Relaxed structures from a DFT study of a free-standing 0.23 nm thick (110) film of WSi2 (I4/mmm); 1 atomic layer

They can include metastable forms, forms that only their symmetry keeps from distorting, and reference structures, such as a clean host or a free molecule. Many lattices were held, and may come from another functional.

A film (2 Si and 1 W atoms), relaxed in PBEsol:
3
Lattice="4.5148 0 0 2.227 3.9273 0 0 0 15" pbc="T T F"
Si 2.29 1.303 7.319
Si 4.529 2.607 7.331
W 2.265 3.919 7.725

A film (2 Si and 1 W atoms), relaxed in PBEsol:
3
Lattice="4.5148 0 0 2.227 3.9273 0 0 0 15" pbc="T T F"
W 0 0 7.5
Si 2.258 1.315 7.5
Si 4.484 2.612 7.5

A film (2 Si and 1 W atoms), relaxed in r2SCAN:
3
Lattice="4.5148 0 0 2.227 3.9273 0 0 0 15" pbc="T T F"
Si 2.289 1.302 7.305
Si 4.53 2.608 7.314
W 2.265 3.919 7.755

A film (2 Si and 1 W atoms, net moment 2 μB), relaxed in r2SCAN:
3
Lattice="4.5148 0 0 2.227 3.9273 0 0 0 15" pbc="T T F"
Si 2.292 1.304 7.458
Si 4.526 2.606 7.457
W 2.265 3.919 7.459
